Relaxed structures: NiAl(110) on Sr-ended SrHfO3(101) (orthorhombic perovskite structure)

The metal film is strained to fit the substrate, and the learned potential PET-MAD placed it. DFT then relaxed the substrate's upper half and the film's two nearest planes, with the rest of the film rigid.

The substrate's slab alone (12 Hf, 36 O and 12 Sr atoms), relaxed in r2SCAN+rVV10:
60
Lattice="0 8.1393 0 -8.1563 0 0 0 0 30.2937" pbc="T T F"
O -6.122 2.038 5.5
O -1.865 6.107 5.634
O -4.033 4.129 5.71
O -4.033 8.087 5.711
Hf -6.05 0.064 5.914
Hf -6.05 4.012 5.914
Hf -2.015 4.103 5.939
Hf -2.015 8.111 5.939
O -8.111 0.047 6.132
O -2.011 2.037 6.119
O -8.111 4.029 6.132
O -6.13 6.108 6.062
Sr -4.105 6.106 7.646
Sr -8.143 6.106 7.68
O -5.844 0.319 7.849
Sr -8.049 2.038 7.774
O -5.843 3.756 7.849
Sr -3.907 2.037 7.86
O -2.255 4.36 7.866
O -2.254 7.851 7.866
O -1.764 2.035 9.518
O -5.722 6.105 9.631
O -8.105 4.385 9.659
O -8.106 7.824 9.66
Hf -6.075 0.005 9.916
Hf -1.977 0.008 9.923
Hf -6.074 4.066 9.915
Hf -1.978 4.063 9.923
O -6.416 2.035 10.115
O -4.029 0.301 10.154
O -4.029 3.768 10.154
O -2.215 6.104 10.237
Sr -4.144 6.105 11.825
Sr -0.018 6.105 11.783
O -1.747 0.316 11.934
O -1.747 3.755 11.934
O -6.29 4.372 11.94
O -6.291 7.838 11.94
Sr -3.909 2.035 11.977
Sr -8.016 2.035 12.051
O -5.757 2.035 13.694
O -1.584 6.105 13.735
O -4.02 4.447 13.787
O -4.02 7.763 13.787
Hf -1.986 0.013 14.013
Hf -6.056 4.091 14.027
Hf -1.986 4.058 14.013
Hf -6.056 8.119 14.027
O -8.094 0.373 14.178
O -2.408 2.035 14.175
O -8.094 3.698 14.178
O -6.368 6.105 14.372
Sr -4.003 6.105 15.809
Sr -0.236 6.105 15.838
Sr -4.096 2.036 15.936
O -5.875 0.348 16.026
Sr -7.787 2.035 15.951
O -5.875 3.724 16.026
O -2.112 4.402 16.007
O -2.112 7.808 16.007

The strained film alone (24 Al and 24 Ni atoms), relaxed in r2SCAN+rVV10:
48
Lattice="0 8.1393 0 -8.1563 0 0 0 0 30.2937" pbc="T T F"
Al -7.526 0.407 18.126
Al -4.807 0.407 18.126
Al -2.088 0.407 18.126
Al -7.526 4.477 18.126
Al -4.807 4.477 18.126
Al -2.088 4.477 18.126
Ni -6.167 2.442 18.326
Ni -3.448 2.442 18.326
Ni -0.729 2.442 18.326
Ni -6.167 6.512 18.326
Ni -3.448 6.512 18.326
Ni -0.729 6.512 18.326
Ni -6.166 0.405 20.302
Ni -3.448 0.405 20.302
Ni -0.729 0.405 20.302
Al -7.526 2.44 20.285
Al -4.807 2.44 20.285
Al -2.088 2.44 20.285
Ni -6.166 4.475 20.302
Ni -3.448 4.475 20.302
Ni -0.729 4.475 20.302
Al -7.526 6.51 20.285
Al -4.807 6.51 20.285
Al -2.088 6.51 20.285
Al -7.526 0.405 22.346
Al -4.807 0.405 22.346
Al -2.088 0.405 22.346
Ni -6.166 2.439 22.346
Ni -3.448 2.439 22.346
Ni -0.729 2.439 22.346
Al -7.526 4.474 22.346
Al -4.807 4.474 22.346
Al -2.088 4.474 22.346
Ni -6.166 6.509 22.346
Ni -3.448 6.509 22.346
Ni -0.729 6.509 22.346
Ni -6.166 0.405 24.367
Ni -3.448 0.405 24.367
Ni -0.729 0.405 24.367
Al -7.526 2.439 24.367
Al -4.807 2.439 24.367
Al -2.088 2.439 24.367
Ni -6.166 4.474 24.367
Ni -3.448 4.474 24.367
Ni -0.729 4.474 24.367
Al -7.526 6.509 24.367
Al -4.807 6.509 24.367
Al -2.088 6.509 24.367
